Relaxed structures: Pn-3m Cu2O(110) on Fd-3m Mg2GeO4(110)

2 cells of Cu2O(110) on 1 of Mg2GeO4(110), with [1-10] along [1-10]; the film is strained by −3.0% and −3.0% in the plane and +5.1% along its normal. The learned potential PET-MAD placed the film on the substrate, for up to three pairs of terminations. DFT then relaxed up to 6 Å on each side of the interface, with the rest of the substrate held and the rest of the film rigid, and the same atoms of each slab alone.

The interface (64 Cu, 14 Ge, 28 Mg and 88 O atoms), relaxed in r2SCAN+rVV10:
194
Lattice="5.813 0 0 0 8.2208 0 0 0 60.48" pbc="T T F"
O 2.907 1.043 7.706
Mg 2.905 7.395 7.733
O 2.904 5.51 7.794
Ge 2.905 2.056 9.087
Mg 1.589 5.014 9.108
Mg 4.221 5.012 9.107
O 1.411 7.191 9.109
O 4.403 7.188 9.108
O 1.477 3.071 9.191
O 4.332 3.071 9.193
Ge 0 8.011 9.578
Mg 5.812 3.098 10.485
O 5.811 5.191 10.512
O 2.906 0.982 10.62
Mg 2.905 7.173 10.617
O -0.001 1.071 10.696
O 2.906 5.163 10.665
O 1.418 7.195 12.03
O 4.393 7.195 12.03
Mg 1.488 1.073 12.087
Mg 4.324 1.074 12.087
O 1.438 3.105 12.081
O 4.374 3.105 12.08
Ge 2.906 4.101 12.072
Ge 5.811 6.112 12.055
O 0 1.03 13.523
O 2.907 1.026 13.523
Mg 0 3.083 13.526
O 0 5.136 13.528
O 2.907 5.14 13.528
Mg 2.907 7.193 13.526
Ge 0 0 14.979
Ge 2.907 2.055 14.979
O 1.45 3.085 14.979
O 4.362 3.085 14.979
Mg 1.453 5.138 14.979
Mg 4.36 5.138 14.979
O 1.456 7.191 14.979
O 4.357 7.191 14.979
O 0 1.03 16.435
O 2.907 1.026 16.435
Mg 0 3.083 16.432
O 0 5.136 16.429
O 2.907 5.14 16.429
Mg 2.907 7.193 16.432
Mg 1.453 1.028 17.885
Mg 4.36 1.028 17.885
O 1.45 3.081 17.885
O 4.362 3.081 17.885
Ge 2.907 4.11 17.885
Ge 0 6.166 17.885
O 1.456 7.195 17.885
O 4.357 7.195 17.885
O 0 1.03 19.336
O 2.907 1.026 19.336
Mg 0 3.083 19.339
O 0 5.136 19.341
O 2.907 5.14 19.341
Mg 2.907 7.193 19.339
Ge 0 0 20.792
Ge 2.907 2.055 20.792
O 1.45 3.085 20.792
O 4.362 3.085 20.792
Mg 1.453 5.138 20.792
Mg 4.36 5.138 20.792
O 1.456 7.191 20.792
O 4.357 7.191 20.792
O 0 1.03 22.248
O 2.907 1.026 22.248
Mg 0 3.083 22.245
O 0 5.136 22.242
O 2.907 5.14 22.242
Mg 2.907 7.193 22.245
Mg 1.454 1.031 23.7
Mg 4.355 1.027 23.691
O 1.444 3.09 23.72
O 4.361 3.088 23.692
Ge 2.905 4.097 23.673
Ge 0.002 6.157 23.715
O 1.453 7.183 23.712
O 4.357 7.175 23.717
O 5.802 1.021 25.078
O 2.886 5.135 25.106
O 2.908 1.035 25.154
Mg 5.792 3.06 25.213
O 5.81 5.139 25.203
Mg 2.903 7.21 25.194
Ge 0.009 0.061 26.608
Ge 2.967 2.077 26.617
O 4.355 3.14 26.604
Mg 1.51 5.105 26.562
Mg 4.277 5.125 26.559
O 1.403 3.022 26.721
O 1.418 7.175 26.658
O 4.4 7.196 26.679
O 2.887 5.387 27.91
O 2.942 1.152 28.078
Cu 0.504 1.861 28.061
Mg 2.896 7.411 28.113
Cu 2.853 4.196 29.255
O 5.81 0.902 29.61
Cu 4.286 1.854 30.008
O 5.746 5.035 29.968
O 2.838 7.228 30.112
Cu 1.361 6.113 30.308
Cu 4.314 6.107 30.33
Cu 1.326 1.954 30.394
O 2.883 2.912 30.557
Cu 5.715 0.01 31.289
Cu 2.794 0.051 31.602
Cu 5.738 4.161 31.556
Cu 2.853 4.183 31.879
O 2.795 1.071 33.14
O 5.693 7.581 33.063
Cu 1.333 2.176 33.158
Cu 4.233 2.2 33.229
O 5.698 3.295 33.185
Cu 1.303 6.432 33.168
Cu 4.271 6.435 33.169
O 2.788 5.368 33.274
Cu 2.788 0.162 34.729
Cu 5.694 0.161 34.728
Cu 2.788 4.272 34.729
Cu 5.694 4.271 34.728
O 5.692 1.105 36.304
Cu 1.332 2.217 36.303
Cu 4.239 2.215 36.304
O 2.787 3.327 36.304
O 5.692 5.216 36.304
Cu 1.332 6.328 36.303
Cu 4.239 6.325 36.304
O 2.787 7.437 36.304
Cu 2.788 0.161 37.879
Cu 5.694 0.162 37.88
Cu 2.788 4.271 37.879
Cu 5.694 4.272 37.88
O 2.786 1.105 39.455
Cu 1.332 2.215 39.455
Cu 4.239 2.217 39.453
O 5.693 3.327 39.455
O 2.786 5.216 39.455
Cu 1.332 6.325 39.455
Cu 4.239 6.328 39.453
O 5.693 7.437 39.455
Cu 2.788 0.162 41.031
Cu 5.694 0.161 41.03
Cu 2.788 4.272 41.031
Cu 5.694 4.271 41.03
O 5.692 1.105 42.605
Cu 1.332 2.217 42.604
Cu 4.239 2.215 42.605
O 2.787 3.327 42.605
O 5.692 5.216 42.605
Cu 1.332 6.328 42.604
Cu 4.239 6.325 42.605
O 2.787 7.437 42.605
Cu 2.788 0.161 44.18
Cu 5.694 0.162 44.181
Cu 2.788 4.271 44.18
Cu 5.694 4.272 44.181
O 2.786 1.105 45.756
Cu 1.332 2.215 45.756
Cu 4.239 2.217 45.755
O 5.693 3.327 45.756
O 2.786 5.216 45.756
Cu 1.332 6.325 45.756
Cu 4.239 6.328 45.755
O 5.693 7.437 45.756
Cu 2.788 0.162 47.332
Cu 5.694 0.161 47.331
Cu 2.788 4.272 47.332
Cu 5.694 4.271 47.331
O 5.691 1.09 48.904
Cu 1.34 2.194 48.897
Cu 4.231 2.198 48.903
O 2.784 3.324 48.89
O 5.691 5.2 48.904
Cu 1.34 6.304 48.897
Cu 4.231 6.309 48.903
O 2.784 7.435 48.89
Cu 2.783 0.292 50.385
Cu 2.783 4.403 50.385
Cu 5.687 0.108 50.473
Cu 5.687 4.218 50.473
Cu 1.205 2.044 51.85
Cu 4.343 2.042 51.852
Cu 1.205 6.155 51.85
Cu 4.343 6.152 51.852
O 5.68 3.241 52.006
O 5.68 7.351 52.006
O 2.774 1.099 52.078
O 2.774 5.209 52.078
Cu 2.774 3.491 52.812
Cu 2.774 7.602 52.812

The strained slab of Pn-3m Cu2O(110) alone (64 Cu and 32 O atoms), relaxed in r2SCAN+rVV10:
96
Lattice="5.813 0 0 0 8.2208 0 0 0 38.4" pbc="T T F"
Cu 1.348 0.206 7.655
Cu 4.261 4.317 7.652
O 5.588 1.176 7.913
O 2.682 3.351 7.891
O 0.022 5.286 7.912
O 2.928 7.461 7.892
Cu 3.945 1.992 8.117
Cu 1.044 2.533 8.118
Cu 1.665 6.1 8.114
Cu 4.566 6.644 8.121
Cu 2.929 0.057 9.588
Cu 5.59 0.34 9.598
Cu 2.683 4.167 9.588
Cu 0.022 4.45 9.597
O 2.756 1.117 11.108
Cu 1.302 2.245 11.09
Cu 4.207 2.25 11.09
O 5.663 3.376 11.105
O 2.857 5.227 11.107
Cu 1.407 6.361 11.092
Cu 4.311 6.354 11.088
O 5.763 7.485 11.106
Cu 2.809 0.19 12.683
Cu 5.715 0.189 12.682
Cu 2.809 4.301 12.683
Cu 5.715 4.299 12.682
O 5.713 1.134 14.258
Cu 1.353 2.246 14.257
Cu 4.26 2.243 14.258
O 2.808 3.355 14.258
O 5.713 5.244 14.258
Cu 1.353 6.356 14.257
Cu 4.26 6.353 14.258
O 2.808 7.465 14.258
Cu 2.809 0.189 15.833
Cu 5.715 0.19 15.834
Cu 2.809 4.299 15.833
Cu 5.715 4.301 15.834
O 2.807 1.134 17.409
Cu 1.353 2.243 17.409
Cu 4.26 2.246 17.407
O 5.715 3.355 17.409
O 2.807 5.244 17.409
Cu 1.353 6.353 17.409
Cu 4.26 6.356 17.407
O 5.715 7.465 17.409
Cu 2.809 0.19 18.985
Cu 5.715 0.189 18.984
Cu 2.809 4.301 18.985
Cu 5.715 4.299 18.984
O 5.713 1.134 20.559
Cu 1.353 2.246 20.558
Cu 4.26 2.243 20.559
O 2.808 3.355 20.559
O 5.713 5.244 20.559
Cu 1.353 6.356 20.558
Cu 4.26 6.353 20.559
O 2.808 7.465 20.559
Cu 2.809 0.189 22.134
Cu 5.715 0.19 22.135
Cu 2.809 4.299 22.134
Cu 5.715 4.301 22.135
O 2.807 1.134 23.71
Cu 1.353 2.243 23.71
Cu 4.26 2.246 23.709
O 5.715 3.355 23.71
O 2.807 5.244 23.71
Cu 1.353 6.353 23.71
Cu 4.26 6.356 23.709
O 5.715 7.465 23.71
Cu 2.809 0.19 25.286
Cu 5.715 0.189 25.285
Cu 2.809 4.301 25.286
Cu 5.715 4.299 25.285
O 2.805 3.353 26.844
O 2.805 7.463 26.844
O 5.712 1.118 26.858
Cu 1.361 2.222 26.851
Cu 4.252 2.227 26.857
O 5.712 5.229 26.858
Cu 1.361 6.332 26.851
Cu 4.252 6.337 26.857
Cu 2.804 0.321 28.339
Cu 2.804 4.431 28.339
Cu 5.708 0.136 28.427
Cu 5.708 4.246 28.427
Cu 1.226 2.072 29.804
Cu 4.364 2.07 29.806
Cu 1.226 6.183 29.804
Cu 4.364 6.181 29.806
O 2.795 1.127 30.032
O 5.701 3.269 29.96
O 2.795 5.238 30.032
O 5.701 7.379 29.96
Cu 2.795 3.52 30.766
Cu 2.795 7.63 30.766

The interface (64 Cu, 14 Ge, 28 Mg and 88 O atoms), relaxed in r2SCAN+rVV10:
194
Lattice="5.813 0 0 0 8.2208 0 0 0 60.48" pbc="T T F"
O 5.524 0.49 7.475
Mg 3.732 8.115 7.547
O 2.497 1.212 7.808
Ge 0.138 8.104 9.009
Ge 2.799 2.208 9.148
O 4.234 3.234 9.144
O 1.515 7.002 9.074
O 4.389 6.987 9.058
O 1.434 3.309 9.2
Mg 1.44 5.15 9.543
Mg 4.329 5.1 9.486
Mg 5.754 2.958 10.432
O 0.042 0.932 10.483
Mg 2.935 7.283 10.522
O 2.915 1.078 10.602
O 5.776 5.124 10.745
O 2.908 5.2 10.774
Mg 1.46 1.031 12.042
Mg 4.362 1.029 12.047
O 1.438 3.066 12.075
O 4.372 3.061 12.068
Ge 2.903 4.057 12.135
Ge 5.807 6.214 12.138
O 1.457 7.21 12.068
O 4.354 7.224 12.071
O 0 1.03 13.533
O 2.907 1.026 13.533
Mg 0 3.083 13.536
O 0 5.136 13.539
O 2.907 5.14 13.539
Mg 2.907 7.193 13.536
Ge 0 0 14.989
Ge 2.907 2.055 14.989
O 1.45 3.085 14.989
O 4.362 3.085 14.989
Mg 1.453 5.138 14.989
Mg 4.36 5.138 14.989
O 1.456 7.191 14.989
O 4.357 7.191 14.989
O 0 1.03 16.445
O 2.907 1.026 16.445
Mg 0 3.083 16.442
O 0 5.136 16.44
O 2.907 5.14 16.44
Mg 2.907 7.193 16.442
Mg 1.453 1.028 17.895
Mg 4.36 1.028 17.895
O 1.45 3.081 17.895
O 4.362 3.081 17.895
Ge 2.907 4.11 17.895
Ge 0 6.166 17.895
O 1.456 7.195 17.895
O 4.357 7.195 17.895
O 0 1.03 19.346
O 2.907 1.026 19.346
Mg 0 3.083 19.349
Mg 2.907 7.193 19.349
O 0 5.136 19.352
O 2.907 5.14 19.352
Ge 0 0 20.802
Ge 2.907 2.055 20.802
O 1.45 3.085 20.802
O 4.362 3.085 20.802
Mg 1.453 5.138 20.802
Mg 4.36 5.138 20.802
O 1.456 7.191 20.802
O 4.357 7.191 20.802
O 0 1.03 22.258
O 2.907 1.026 22.258
Mg 0 3.083 22.255
O 0 5.136 22.253
O 2.907 5.14 22.253
Mg 2.907 7.193 22.255
Mg 1.453 1.026 23.699
Mg 4.353 1.028 23.71
O 1.449 3.079 23.704
O 4.365 3.095 23.739
Ge 2.899 4.1 23.697
Ge 0.002 6.178 23.691
O 1.455 7.196 23.737
O 4.356 7.185 23.718
O 2.894 1.048 25.134
O 5.806 0.998 25.145
O 0.048 5.12 25.133
O 2.881 5.166 25.134
Mg 0.055 3.026 25.262
Mg 2.872 7.252 25.286
Mg 4.372 5.151 26.387
Ge 2.889 2.099 26.595
O 1.526 3.188 26.609
O 4.349 3.205 26.603
Mg 1.461 5.119 26.56
O 4.381 7.052 26.583
Ge 5.75 8.127 26.554
O 1.419 7.09 26.766
O 0.129 0.848 27.999
O 3.153 1.109 27.953
Cu 4.708 3.236 28.433
Mg 1.807 8.171 28.654
Cu 4.851 0.005 29.302
O 1.488 4.848 29.75
Cu 2.89 5.906 30.124
O 4.693 3.099 30.247
Cu 0.062 5.911 30.15
O 1.774 0.856 30.391
Cu 3.232 1.981 30.505
O 4.354 6.919 30.513
Cu 0.304 1.96 30.566
Cu 1.574 4.092 31.492
Cu 4.498 4.09 31.765
Cu 1.595 8.186 31.945
Cu 4.433 8.102 31.96
O 1.579 3.345 33.242
Cu 0.158 2.166 33.331
Cu 3.012 2.18 33.327
O 4.385 5.039 33.32
O 4.487 1.066 33.391
Cu 0 6.154 33.423
Cu 2.957 6.155 33.428
O 1.476 7.207 33.459
Cu 1.533 0.051 34.922
Cu 4.44 0.052 34.921
Cu 1.533 4.161 34.922
Cu 4.44 4.162 34.921
O 1.532 0.996 36.497
Cu 0.078 2.106 36.496
Cu 2.984 2.108 36.497
O 4.438 3.217 36.497
O 1.532 5.106 36.497
Cu 0.078 6.216 36.496
Cu 2.984 6.219 36.497
O 4.438 7.328 36.497
Cu 1.533 0.052 38.072
Cu 4.44 0.051 38.073
Cu 1.533 4.162 38.072
Cu 4.44 4.161 38.073
O 4.439 0.996 39.648
Cu 0.078 2.108 39.648
Cu 2.984 2.106 39.647
O 1.532 3.217 39.648
O 4.439 5.106 39.648
Cu 0.078 6.219 39.648
Cu 2.984 6.216 39.647
O 1.532 7.328 39.648
Cu 1.533 0.051 41.224
Cu 4.44 0.052 41.223
Cu 1.533 4.161 41.224
Cu 4.44 4.162 41.223
O 1.532 0.996 42.799
Cu 0.078 2.106 42.797
Cu 2.984 2.108 42.798
O 4.438 3.217 42.798
O 1.532 5.106 42.799
Cu 0.078 6.216 42.797
Cu 2.984 6.219 42.798
O 4.438 7.328 42.798
Cu 1.533 0.052 44.374
Cu 4.44 0.051 44.375
Cu 1.533 4.162 44.374
Cu 4.44 4.161 44.375
O 4.439 0.996 45.949
Cu 0.078 2.108 45.949
Cu 2.984 2.106 45.948
O 1.532 3.217 45.949
O 4.439 5.106 45.949
Cu 0.078 6.219 45.949
Cu 2.984 6.216 45.948
O 1.532 7.328 45.949
Cu 1.533 0.051 47.525
Cu 4.44 0.052 47.524
Cu 1.533 4.161 47.525
Cu 4.44 4.162 47.524
O 1.53 0.999 49.083
Cu 0.086 2.129 49.09
Cu 2.976 2.124 49.096
O 4.436 3.233 49.097
O 1.53 5.109 49.083
Cu 0.086 6.239 49.09
Cu 2.976 6.235 49.096
O 4.436 7.343 49.097
Cu 1.529 4.03 50.578
Cu 1.529 8.141 50.578
Cu 4.433 0.105 50.666
Cu 4.433 4.215 50.666
Cu 3.089 2.281 52.045
Cu 5.764 2.279 52.043
Cu 3.089 6.391 52.045
Cu 5.764 6.389 52.043
O 4.426 1.082 52.199
O 4.426 5.193 52.199
O 1.52 3.224 52.271
O 1.52 7.334 52.271
Cu 1.52 0.831 53.006
Cu 1.52 4.942 53.006
